Relaxed structures from a DFT study of Cr on Ta's site in Ta2O5 (C2/c)

They can include metastable forms and reference structures, such as a clean host or a free molecule. Learned potentials proposed many of the starting structures, and made any amorphous part.

A periodic cell (CrO120Ta47, atomic moments summing to 0.9 μB), relaxed in r2SCAN:
168
Lattice="-12.8228 0 -0.0563 -3.7247 7.3006 -10.7666 -3.7247 -7.3006 -10.7666" pbc="T T T"
O -17.835 -0.319 -20.869
O -7.646 0.553 -20.149
O -10.543 -0.345 -19.548
O -13.068 0.289 -19.009
O -15.959 -0.278 -18.72
O -18.477 0.359 -18.251
O -12.08 -2.079 -18.18
Ta -16.663 1.23 -17.654
Ta -10.237 -1.182 -17.602
O -14.879 1.95 -17.557
O -8.457 -0.483 -17.519
Ta -6.668 -1.16 -17.448
Ta -13.098 1.268 -17.446
O -17.661 -2.077 -16.898
O -11.258 0.355 -16.856
O -17.662 2.782 -16.887
O -7.334 -2.68 -16.298
O -13.774 -0.252 -16.347
O -7.349 2.155 -16.304
O -16.661 0.28 -16.068
O -10.239 -2.154 -16.031
O -10.23 2.708 -16.03
O -12.747 -2.763 -15.493
O -6.338 -0.338 -15.474
O -12.755 2.106 -15.492
Ta -17.318 -1.222 -14.951
Ta -10.896 -3.658 -14.917
Ta -10.917 1.216 -14.912
Ta -17.323 3.631 -14.947
O -9.121 -4.355 -14.823
O -15.538 -1.926 -14.85
Ta -13.764 -1.206 -14.788
O -9.139 0.503 -14.817
O -15.543 2.937 -14.844
Ta -7.337 -3.652 -14.744
Ta -7.359 1.199 -14.728
Ta -13.776 3.662 -14.731
O -11.925 -0.342 -14.168
O -11.919 4.531 -14.166
O -5.494 -2.777 -14.144
O -5.514 2.089 -14.147
O -14.441 -4.633 -13.576
O -8.009 -2.16 -13.611
O -14.427 0.274 -13.643
O -8.021 2.704 -13.608
O -14.424 5.149 -13.6
O -17.309 -5.142 -13.379
O -17.317 -0.264 -13.376
O -17.321 4.598 -13.377
O -10.914 -2.689 -13.344
O -10.915 2.177 -13.342
O -6.986 -4.518 -12.779
O -13.428 -2.075 -12.822
O -7 0.347 -12.782
O -13.418 2.784 -12.8
O -7.005 5.211 -12.784
Ta -11.556 -6.075 -12.234
Ta -5.154 -3.648 -12.197
Ta -11.541 -1.179 -12.223
Ta -5.163 1.24 -12.2
O -16.207 1.939 -12.161
Ta -11.582 3.685 -12.216
Ta -5.167 6.096 -12.204
O -9.784 -5.356 -12.135
Ta -14.358 -3.568 -12.077
O -16.179 -2.992 -12.113
O -9.779 -0.484 -12.118
Ta -14.43 1.238 -12.069
O -9.801 4.378 -12.131
Ta -8.002 -6.062 -12.029
Ta -8.001 -1.204 -12.039
Ta -8.025 3.672 -12.039
Ta -14.453 6.141 -12.021
O -12.623 -4.535 -11.481
O -6.165 -2.093 -11.459
O -12.586 0.347 -11.492
O -6.182 2.782 -11.459
O -12.603 5.224 -11.478
O -15.091 -0.282 -10.96
O -8.68 -2.705 -10.931
O -8.691 2.166 -10.923
O -15.115 4.601 -10.949
O -8.68 7.041 -10.924
O -15.054 -5.224 -10.763
O -11.572 -7.011 -10.656
O -11.604 -2.182 -10.677
O -11.581 2.706 -10.655
O -5.13 -4.625 -10.633
O -5.162 0.269 -10.633
O -5.165 5.14 -10.627
O -7.636 -5.21 -10.094
O -14.104 -2.815 -10.12
O -7.669 -0.346 -10.092
O -14.091 2.082 -10.124
O -7.684 4.526 -10.094
Ta -5.732 -6.138 -9.502
O -10.459 -4.378 -9.458
Ta -12.245 -3.699 -9.529
Ta -5.83 -1.231 -9.511
O -10.471 0.493 -9.451
Ta -12.247 1.202 -9.541
Ta -5.843 3.64 -9.51
O -10.493 5.404 -9.464
Ta -12.305 6.104 -9.545
Cr -15.08 -6.027 -9.364
Ta -8.669 -3.689 -9.37
O -4.056 -1.945 -9.419
Ta -15.107 -1.236 -9.381
Ta -8.693 1.199 -9.355
O -4.067 2.925 -9.422
Ta -15.113 3.628 -9.386
Ta -8.716 6.072 -9.356
O -13.276 -5.225 -8.813
O -6.843 -2.779 -8.78
O -13.263 -0.353 -8.811
O -6.856 2.089 -8.774
O -13.274 4.523 -8.803
O -2.917 -4.674 -8.231
O -9.351 -2.173 -8.246
O -2.951 0.264 -8.217
O -9.365 2.7 -8.235
O -2.963 5.125 -8.214
O -5.824 -5.14 -7.951
O -12.243 -2.709 -7.976
O -12.252 2.166 -7.973
O -5.834 -0.265 -7.942
O -5.846 4.598 -7.939
O -14.756 -2.107 -7.453
O -8.338 -4.51 -7.414
O -8.347 0.347 -7.409
O -14.761 2.776 -7.44
Ta -12.915 -1.202 -6.864
Ta -12.922 3.678 -6.864
Ta -6.491 -3.634 -6.838
O -4.712 -2.943 -6.761
O -11.139 -0.499 -6.774
Ta -6.509 1.24 -6.828
O -11.143 4.376 -6.766
Ta -2.937 -3.671 -6.676
Ta -9.361 -1.208 -6.683
O -4.73 1.943 -6.738
Ta -9.367 3.675 -6.672
Ta -2.956 1.236 -6.645
O -7.516 -2.086 -6.092
O -13.935 0.342 -6.128
O -7.525 2.787 -6.088
O -10.035 -2.69 -5.546
O -3.624 -0.266 -5.53
O -10.036 2.184 -5.532
O -12.923 -2.165 -5.294
O -6.51 0.275 -5.258
O -12.926 2.705 -5.296
O -2.615 -2.786 -4.722
O -9.018 -0.34 -4.724
O -2.606 2.089 -4.706
Ta -7.176 -1.238 -4.152
Ta -13.586 1.196 -4.183
O -5.401 -1.938 -4.058
O -11.809 0.493 -4.088
Ta -3.62 -1.238 -3.966
Ta -10.032 1.191 -3.979
O -1.78 -0.35 -3.387
O -8.196 2.101 -3.404
O -4.274 0.265 -2.832
O -7.177 -0.267 -2.577
O -9.687 0.352 -2.031
O -12.5 -0.471 -1.4
O -2.431 0.346 -0.681

A periodic cell (CrO50Ta19, charge +1), relaxed in HSE06:
70
Lattice="6.4114 -7.3006 0.0282 -7.7548 -2.4335 5.341 -5.068 -7.3006 -5.3974" pbc="T T T"
Ta -0.819 -13.358 -4.147
Ta -3.634 -10.91 -3.972
O -5.251 -6.683 -4.021
Cr -3.69 -6.112 -4.018
O -1.768 -14.928 -3.373
O -1.783 -10.063 -3.376
O 2.225 -12.037 -2.805
O -4.293 -9.476 -2.83
O -0.782 -12.419 -2.595
O -7.212 -9.996 -2.595
O -0.76 -7.584 -2.564
O -3.283 -11.821 -2.06
O 3.143 -9.427 -2.007
O -3.283 -6.974 -1.994
Ta -7.852 -8.517 -1.476
Ta -1.475 -6.094 -1.491
Ta -1.394 -10.905 -1.418
O 0.381 -10.291 -1.359
O -6.088 -7.829 -1.372
O 0.326 -5.399 -1.358
Ta -4.213 -13.281 -1.31
O -6.052 -12.75 -1.332
Ta 2.173 -11.003 -1.296
Ta -4.283 -8.466 -1.292
Ta 2.093 -6.061 -1.264
O -2.529 -14.29 -0.689
O -8.901 -11.801 -0.697
O -2.45 -9.399 -0.697
O 3.966 -6.963 -0.661
O -2.439 -4.523 -0.677
O -4.944 -10.008 -0.152
O 1.46 -7.533 -0.096
O -4.939 -5.15 -0.15
O 1.463 -2.625 -0.107
O -5.009 -14.942 0.075
O -7.841 -14.35 0.075
O -1.487 -11.939 0.076
O -7.942 -9.475 0.094
O -1.479 -7.037 0.102
O -1.451 -2.157 0.128
O -3.978 -12.55 0.649
O -3.958 -2.778 0.643
O -3.969 -7.656 0.666
O 2.486 -5.191 0.7
O -10.527 -9.874 0.792
Ta -8.462 -10.992 1.23
Ta -2.102 -8.515 1.232
Ta -8.55 -6.145 1.239
Ta -2.113 -3.664 1.232
O -6.733 -11.66 1.326
O -0.33 -9.213 1.322
O -6.751 -6.787 1.298
O -0.327 -4.333 1.34
Ta -4.927 -10.943 1.402
Ta 1.449 -8.547 1.42
Ta -4.973 -6.124 1.391
O -3.129 -10.076 1.979
O -9.544 -7.651 1.964
O -3.141 -5.193 2.009
O -5.63 -9.488 2.543
O -5.669 -4.596 2.509
O 0.784 -7.086 2.633
O -2.137 -7.547 2.791
O -8.534 -5.126 2.76
O -4.637 -2.1 3.349
O -4.634 -6.948 3.355
Ta -2.79 -10.944 3.925
Ta -2.782 -6.06 3.915
O -1.017 -10.243 4.019
Ta -5.652 -3.636 4.022

A periodic cell (CrO50Ta19, charge -1, net moment 2 μB), relaxed in HSE06:
70
Lattice="6.4114 -7.3006 0.0282 -7.7548 -2.4335 5.341 -5.068 -7.3006 -5.3974" pbc="T T T"
Ta -0.652 -13.442 -4.124
Ta -3.623 -10.99 -3.963
O -5.317 -6.706 -4.035
Cr -3.583 -6.001 -3.916
O -1.762 -14.949 -3.383
O -1.804 -10.078 -3.373
O 2.145 -11.926 -2.821
O -4.293 -9.501 -2.816
O -0.792 -12.431 -2.579
O -7.189 -10.006 -2.604
O -0.775 -7.566 -2.568
O -3.276 -6.954 -2.061
O -3.306 -11.865 -2.011
O 3.123 -9.399 -2.003
Ta -1.439 -10.961 -1.454
Ta -7.84 -8.513 -1.481
Ta -1.473 -6.08 -1.476
O 0.332 -10.275 -1.355
O -6.073 -7.816 -1.39
O 0.326 -5.4 -1.354
O -6.065 -12.742 -1.332
Ta 2.117 -10.966 -1.288
Ta -4.277 -8.471 -1.31
Ta -4.284 -13.409 -1.235
Ta 2.103 -6.057 -1.219
O -2.456 -14.273 -0.686
O -8.866 -11.839 -0.723
O -2.46 -9.396 -0.705
O -2.461 -4.523 -0.696
O 3.969 -6.961 -0.646
O -4.895 -14.93 -0.055
O -4.955 -9.966 -0.141
O 1.46 -7.561 -0.107
O -4.957 -5.124 -0.139
O 1.441 -2.702 -0.108
O -7.874 -14.344 0.083
O -1.47 -11.913 0.109
O -7.85 -9.463 0.078
O -1.475 -7.032 0.093
O -1.462 -2.167 0.108
O -10.352 -10.081 0.607
O -3.961 -12.496 0.674
O -3.961 -7.621 0.659
O 2.452 -5.205 0.685
O -3.959 -2.776 0.651
Ta -8.596 -10.933 1.2
Ta -2.132 -8.525 1.23
Ta -8.545 -6.108 1.226
Ta -2.121 -3.668 1.231
O -6.776 -11.612 1.288
O -0.341 -9.193 1.325
O -6.754 -6.767 1.316
O -0.347 -4.351 1.333
Ta -5.009 -10.947 1.394
Ta 1.447 -8.538 1.442
Ta -4.986 -6.067 1.432
O -3.132 -10.063 1.991
O -9.542 -7.632 1.958
O -3.12 -5.202 1.995
O -5.618 -9.478 2.569
O 0.787 -7.069 2.596
O -5.613 -4.607 2.584
O -2.131 -7.554 2.784
O -8.535 -5.128 2.773
O -4.623 -6.969 3.349
O -4.619 -2.1 3.338
Ta -2.807 -10.942 3.915
Ta -2.795 -6.073 3.936
O -1.029 -10.251 4.006
Ta -5.667 -3.592 4.153

A periodic cell (CrO50Ta19, charge -2, net moment 3 μB), relaxed in HSE06:
70
Lattice="6.4114 -7.3006 0.0282 -7.7548 -2.4335 5.341 -5.068 -7.3006 -5.3974" pbc="T T T"
Ta -0.641 -13.449 -4.138
O -5.356 -6.752 -4.057
Ta -3.63 -11.016 -3.931
Cr -3.547 -6.069 -3.857
O -1.761 -14.954 -3.384
O -1.798 -10.069 -3.382
O 2.14 -11.908 -2.801
O -4.298 -9.484 -2.818
O -0.771 -12.44 -2.582
O -7.183 -10 -2.606
O -0.777 -7.56 -2.572
O -3.283 -11.837 -2.034
O 3.125 -9.387 -2.004
O -3.274 -6.959 -2.007
Ta -1.475 -11 -1.468
Ta -7.847 -8.503 -1.478
Ta -1.476 -6.068 -1.466
O -6.093 -12.677 -1.376
O 0.31 -10.277 -1.368
O -6.071 -7.82 -1.377
O 0.328 -5.401 -1.35
Ta 2.09 -10.955 -1.293
Ta -4.281 -8.482 -1.297
Ta -4.363 -13.504 -1.176
Ta 2.105 -6.056 -1.218
O -2.419 -14.259 -0.689
O -8.858 -11.837 -0.728
O -2.461 -9.395 -0.696
O 3.97 -6.959 -0.659
O -2.459 -4.521 -0.695
O -4.943 -14.873 -0.134
O -4.956 -9.968 -0.133
O 1.466 -7.571 -0.121
O -4.961 -5.119 -0.132
O 1.45 -2.697 -0.086
O -7.876 -14.336 0.077
O -1.458 -11.904 0.123
O -7.839 -9.465 0.075
O -1.462 -7.029 0.101
O -1.461 -2.164 0.104
O -10.321 -10.096 0.592
O -3.954 -12.489 0.669
O -3.959 -7.62 0.669
O 2.431 -5.202 0.666
O -3.954 -2.768 0.667
Ta -8.588 -10.941 1.204
Ta -2.124 -8.529 1.222
Ta -8.543 -6.111 1.218
Ta -2.138 -3.656 1.231
O -6.763 -11.62 1.288
O -0.337 -9.194 1.33
O -6.751 -6.769 1.321
O -0.356 -4.342 1.32
Ta -5.002 -10.951 1.401
Ta -4.983 -6.066 1.433
Ta 1.45 -8.516 1.454
O -3.125 -10.062 1.991
O -9.51 -7.628 1.968
O -3.126 -5.2 1.989
O -5.617 -9.475 2.562
O 0.793 -7.052 2.567
O -5.612 -4.613 2.586
O -2.13 -7.551 2.777
O -8.535 -5.126 2.77
O -4.628 -6.971 3.344
O -4.615 -2.101 3.343
Ta -2.804 -10.943 3.91
Ta -2.787 -6.064 3.928
O -1.024 -10.255 4.002
Ta -5.667 -3.611 4.166

A periodic cell (CrO50Ta19, charge +1), relaxed in DD-RSH-CAM:
70
Lattice="6.4114 -7.3006 0.0282 -7.7548 -2.4335 5.341 -5.068 -7.3006 -5.3974" pbc="T T T"
Ta -0.846 -13.338 -4.16
Ta -3.63 -10.89 -3.963
O -5.265 -6.666 -4.015
Cr -3.723 -6.106 -4.02
O -1.769 -14.916 -3.36
O -1.776 -10.054 -3.372
O 2.237 -12.05 -2.774
O -4.276 -9.479 -2.812
O -0.799 -12.409 -2.612
O -7.227 -9.985 -2.61
O -0.778 -7.58 -2.588
O -3.289 -11.826 -2.074
O 3.15 -9.439 -2.013
O -3.285 -6.989 -1.971
Ta -7.861 -8.524 -1.485
Ta -1.482 -6.105 -1.505
Ta -1.387 -10.907 -1.426
O 0.386 -10.32 -1.357
O -6.091 -7.868 -1.362
O 0.327 -5.436 -1.359
Ta -4.202 -13.279 -1.314
O -6.048 -12.783 -1.336
Ta 2.185 -11.011 -1.288
Ta -4.281 -8.475 -1.279
Ta 2.093 -6.069 -1.265
O -2.539 -14.298 -0.683
O -8.898 -11.809 -0.691
O -2.446 -9.409 -0.686
O 3.97 -6.974 -0.654
O -2.438 -4.533 -0.666
O -4.927 -10.009 -0.133
O 1.479 -7.524 -0.082
O -4.921 -5.143 -0.13
O 1.48 -2.606 -0.089
O -1.497 -11.947 0.048
O -5.036 -14.926 0.105
O -7.857 -14.356 0.057
O -7.972 -9.487 0.076
O -1.487 -7.045 0.088
O -1.46 -2.169 0.11
O -3.973 -12.544 0.636
O -3.953 -2.766 0.645
O -3.97 -7.656 0.661
O 2.483 -5.183 0.691
O -10.571 -9.835 0.81
Ta -8.446 -10.996 1.22
Ta -2.096 -8.507 1.218
Ta -8.551 -6.138 1.234
Ta -2.118 -3.656 1.224
O -6.724 -11.637 1.327
O -0.325 -9.184 1.322
O -6.748 -6.757 1.294
O -0.324 -4.293 1.34
Ta -4.907 -10.941 1.412
Ta 1.457 -8.538 1.424
Ta -4.967 -6.127 1.393
O -3.128 -10.067 1.987
O -9.522 -7.631 1.985
O -3.138 -5.186 2.019
O -5.658 -4.608 2.518
O -5.618 -9.501 2.556
O 0.8 -7.089 2.644
O -8.542 -5.11 2.737
O -2.149 -7.542 2.773
O -4.636 -6.958 3.346
O -4.641 -2.112 3.339
Ta -2.789 -10.947 3.922
Ta -2.778 -6.072 3.9
O -1.011 -10.277 4.011
Ta -5.643 -3.649 4.016

A periodic cell (CrO50Ta19, charge -1, net moment 2 μB), relaxed in DD-RSH-CAM:
70
Lattice="6.4114 -7.3006 0.0282 -7.7548 -2.4335 5.341 -5.068 -7.3006 -5.3974" pbc="T T T"
Ta -0.649 -13.452 -4.131
Ta -3.617 -10.958 -3.988
O -5.376 -6.743 -4.03
Cr -3.545 -6.082 -3.813
O -1.775 -14.938 -3.358
O -1.801 -10.065 -3.378
O 2.143 -11.909 -2.788
O -4.276 -9.485 -2.807
O -0.807 -12.41 -2.597
O -7.204 -9.995 -2.61
O -0.802 -7.556 -2.592
O -3.309 -11.832 -2.045
O 3.133 -9.398 -2.008
O -3.282 -6.965 -2.008
Ta -1.409 -10.951 -1.471
Ta -7.842 -8.524 -1.496
Ta -1.468 -6.086 -1.467
O -6.08 -7.846 -1.369
O 0.329 -5.428 -1.351
Ta -4.241 -13.326 -1.293
O -6.059 -12.797 -1.314
Ta 2.133 -10.971 -1.284
O 0.343 -10.279 -1.336
Ta -4.278 -8.49 -1.285
Ta 2.107 -6.059 -1.209
O -2.539 -14.311 -0.666
O -8.851 -11.856 -0.725
O -2.456 -9.404 -0.695
O -2.455 -4.529 -0.682
O 3.967 -6.967 -0.638
O -4.93 -14.957 -0.111
O -4.938 -9.973 -0.121
O 1.479 -7.551 -0.093
O -4.939 -5.11 -0.116
O 1.441 -2.684 -0.124
O -7.878 -14.362 0.069
O -1.501 -11.942 0.058
O -7.859 -9.47 0.057
O -1.473 -7.041 0.09
O -1.476 -2.179 0.087
O -10.322 -10.104 0.575
O -3.973 -12.503 0.656
O -3.959 -7.62 0.664
O 2.415 -5.174 0.66
O -3.95 -2.755 0.672
Ta -8.592 -10.931 1.185
Ta -2.134 -8.524 1.226
Ta -8.562 -6.106 1.227
Ta -2.13 -3.664 1.228
O -6.764 -11.59 1.29
O -0.336 -9.164 1.333
O -6.761 -6.727 1.304
O -0.346 -4.302 1.344
Ta -5.005 -10.947 1.417
Ta 1.454 -8.533 1.448
Ta -4.983 -6.065 1.432
O -3.126 -10.057 2.001
O -9.52 -7.624 1.985
O -3.108 -5.197 2.001
O -5.607 -9.485 2.585
O 0.803 -7.047 2.596
O -5.588 -4.616 2.588
O -8.552 -5.109 2.747
O -2.142 -7.552 2.769
O -4.62 -6.976 3.343
O -4.628 -2.097 3.33
Ta -2.809 -10.936 3.914
Ta -2.806 -6.09 3.93
O -1.022 -10.278 3.999
Ta -5.659 -3.593 4.143

A periodic cell (CrO50Ta19, charge -2, net moment 3 μB), relaxed in DD-RSH-CAM:
70
Lattice="6.4114 -7.3006 0.0282 -7.7548 -2.4335 5.341 -5.068 -7.3006 -5.3974" pbc="T T T"
Ta -0.646 -13.448 -4.144
O -5.371 -6.742 -4.053
Ta -3.628 -11.008 -3.926
Cr -3.545 -6.068 -3.849
O -1.763 -14.947 -3.373
O -1.794 -10.059 -3.38
O 2.147 -11.908 -2.78
O -4.282 -9.487 -2.8
O -0.784 -12.428 -2.601
O -7.196 -9.99 -2.623
O -0.795 -7.55 -2.593
O -3.274 -11.832 -2.049
O 3.128 -9.393 -2.008
O -3.275 -6.964 -2.011
Ta -1.479 -11 -1.478
Ta -7.85 -8.507 -1.482
Ta -1.476 -6.072 -1.471
O -6.098 -12.707 -1.379
O 0.311 -10.303 -1.365
O -6.07 -7.85 -1.375
O 0.328 -5.432 -1.351
Ta 2.092 -10.954 -1.284
Ta -4.276 -8.486 -1.289
Ta -4.365 -13.506 -1.169
Ta 2.106 -6.061 -1.212
O -2.421 -14.269 -0.68
O -8.854 -11.849 -0.724
O -2.462 -9.399 -0.689
O 3.969 -6.968 -0.652
O -2.458 -4.531 -0.688
O -4.935 -14.863 -0.133
O -4.94 -9.959 -0.112
O 1.482 -7.562 -0.101
O -4.946 -5.109 -0.114
O 1.465 -2.686 -0.073
O -7.892 -14.35 0.058
O -1.474 -11.913 0.1
O -7.851 -9.476 0.057
O -1.474 -7.038 0.084
O -1.477 -2.175 0.085
O -10.312 -10.098 0.581
O -3.956 -12.486 0.661
O -3.956 -7.614 0.663
O 2.418 -5.189 0.653
O -3.951 -2.759 0.669
Ta -8.589 -10.938 1.195
Ta -2.124 -8.526 1.216
Ta -8.545 -6.108 1.211
Ta -2.141 -3.651 1.227
O -6.759 -11.591 1.289
O -0.336 -9.165 1.333
O -6.752 -6.736 1.321
O -0.355 -4.307 1.322
Ta -4.998 -10.948 1.41
Ta -4.98 -6.066 1.437
Ta 1.453 -8.511 1.465
O -3.122 -10.055 1.999
O -9.507 -7.618 1.978
O -3.127 -5.194 1.994
O -5.603 -9.485 2.58
O 0.809 -7.058 2.584
O -5.594 -4.624 2.602
O -8.551 -5.115 2.749
O -2.143 -7.545 2.759
O -4.629 -6.979 3.335
O -4.616 -2.108 3.338
Ta -2.806 -10.945 3.905
Ta -2.79 -6.071 3.921
O -1.022 -10.289 4.005
Ta -5.661 -3.617 4.173

A periodic cell (CrO50Ta19, net moment 1 μB), relaxed in HSE06:
70
Lattice="6.4114 -7.3006 0.0282 -7.7548 -2.4335 5.341 -5.068 -7.3006 -5.3974" pbc="T T T"
Ta -0.673 -13.431 -4.118
Ta -3.615 -10.952 -4.007
O -5.292 -6.726 -3.995
Cr -3.621 -6.02 -3.91
O -1.764 -14.931 -3.377
O -1.799 -10.074 -3.376
O 2.144 -11.988 -2.8
O -4.291 -9.491 -2.831
O -0.791 -12.415 -2.587
O -7.193 -9.999 -2.602
O -0.767 -7.572 -2.561
O -3.303 -11.825 -2.054
O -3.274 -6.961 -2.071
O 3.125 -9.419 -2.015
Ta -1.396 -10.913 -1.455
Ta -7.836 -8.514 -1.491
Ta -1.458 -6.088 -1.473
O -6.074 -7.816 -1.386
O 0.332 -5.397 -1.355
Ta -4.207 -13.282 -1.299
O -6.044 -12.774 -1.311
Ta 2.15 -10.975 -1.265
O 0.365 -10.263 -1.345
Ta -4.275 -8.478 -1.313
Ta 2.111 -6.055 -1.22
O -2.52 -14.285 -0.682
O -8.87 -11.837 -0.721
O -2.453 -9.392 -0.716
O -2.456 -4.525 -0.69
O 3.971 -6.964 -0.641
O 1.431 -2.696 -0.154
O -4.945 -9.985 -0.15
O 1.456 -7.542 -0.09
O -4.954 -5.128 -0.136
O -4.939 -15 0.094
O -7.849 -14.365 0.083
O -1.504 -11.925 0.073
O -7.867 -9.449 0.08
O -1.481 -7.035 0.096
O -1.461 -2.17 0.102
O -10.385 -10.071 0.634
O -3.96 -2.773 0.648
O -3.999 -12.548 0.654
O -3.964 -7.629 0.656
O 2.464 -5.19 0.686
Ta -8.601 -10.921 1.194
Ta -2.14 -8.524 1.239
Ta -8.549 -6.118 1.223
Ta -2.11 -3.672 1.233
O -6.783 -11.61 1.283
O -0.343 -9.197 1.319
O -6.759 -6.766 1.303
O -0.335 -4.344 1.34
Ta -5.019 -10.946 1.398
Ta 1.44 -8.542 1.44
Ta -4.981 -6.08 1.43
O -3.135 -10.07 1.985
O -9.562 -7.644 1.965
O -3.114 -5.201 2.001
O -5.622 -9.486 2.571
O 0.777 -7.088 2.641
O -5.617 -4.602 2.566
O -2.129 -7.555 2.79
O -8.539 -5.123 2.756
O -4.622 -2.095 3.341
O -4.619 -6.966 3.351
Ta -2.803 -10.938 3.911
Ta -2.786 -6.07 3.937
O -1.027 -10.237 4.009
Ta -5.661 -3.59 4.12

A periodic cell (CrO50Ta19, net moment 1 μB), relaxed in DD-RSH-CAM:
70
Lattice="6.4114 -7.3006 0.0282 -7.7548 -2.4335 5.341 -5.068 -7.3006 -5.3974" pbc="T T T"
Ta -0.632 -13.441 -4.127
Ta -3.611 -10.95 -4
O -5.315 -6.711 -3.998
Cr -3.545 -6.079 -3.773
O -1.762 -14.925 -3.357
O -1.807 -10.061 -3.369
O 2.174 -11.968 -2.786
O -4.284 -9.492 -2.806
O -0.807 -12.396 -2.611
O -7.207 -9.994 -2.611
O -0.789 -7.562 -2.572
O -3.318 -11.832 -2.061
O -3.288 -6.959 -2.093
O 3.126 -9.413 -2.021
Ta -1.393 -10.925 -1.476
Ta -7.844 -8.528 -1.508
Ta -1.425 -6.085 -1.467
O -6.085 -7.847 -1.368
O 0.346 -5.412 -1.354
Ta -4.222 -13.292 -1.3
O -6.056 -12.797 -1.312
Ta 2.155 -10.977 -1.26
O 0.363 -10.289 -1.338
Ta -4.294 -8.515 -1.281
Ta 2.129 -6.058 -1.204
O -2.573 -14.316 -0.663
O -8.87 -11.844 -0.706
O -2.456 -9.398 -0.706
O -2.454 -4.534 -0.688
O 3.979 -6.969 -0.631
O -4.942 -9.982 -0.131
O 1.479 -7.538 -0.085
O -4.935 -5.115 -0.118
O 1.44 -2.669 -0.127
O -4.949 -15.016 0.018
O -1.515 -11.947 0.041
O -7.858 -14.374 0.06
O -7.878 -9.465 0.06
O -1.489 -7.041 0.076
O -1.474 -2.181 0.08
O -3.997 -12.529 0.648
O -10.362 -10.06 0.629
O -3.961 -7.62 0.649
O 2.436 -5.168 0.658
O -3.95 -2.76 0.65
Ta -8.595 -10.916 1.186
Ta -2.144 -8.521 1.23
Ta -8.565 -6.099 1.206
Ta -2.122 -3.667 1.224
O -6.777 -11.587 1.295
O -0.341 -9.161 1.316
O -6.766 -6.727 1.295
O -0.341 -4.304 1.337
Ta -5.018 -10.948 1.424
Ta 1.441 -8.531 1.446
Ta -4.986 -6.074 1.435
O -3.129 -10.061 1.992
O -9.552 -7.649 1.969
O -3.112 -5.19 2.008
O -5.598 -9.487 2.585
O 0.792 -7.074 2.626
O -5.599 -4.61 2.586
O -8.563 -5.12 2.737
O -2.144 -7.543 2.767
O -4.62 -6.97 3.337
O -4.63 -2.099 3.328
Ta -2.802 -10.94 3.908
Ta -2.796 -6.076 3.927
O -1.025 -10.268 3.998
Ta -5.66 -3.592 4.129
